Relaxed surfaces of W3MoS8 (P-6m2)

Miller indices refer to the conventional cell with roughly a = 3.2 Å, c = 28.1 Å. A slab's termination, or an adsorbate's site, needn't be the most stable one. Unless it was free, the lattice is the bulk crystal's, which may come from another functional.

A (0001) slab (1 Mo, 8 S and 3 W atoms), relaxed in r2SCAN+rVV10 with the first 6 atoms held:
12
Lattice="3.1707 0 0 -1.5854 2.7459 0 0 0 36.5737" pbc="T T F"
S 0 1.831 13.608
Mo 0 0 15.164
S 0 1.831 16.721
S 0 0 19.834
W 0 1.831 21.396
S 0 0 22.959
S 0 0 7.37
W 0 1.831 8.932
S 0 0 10.495
S 0 1.831 26.079
W 0 0 27.641
S 0 1.831 29.204
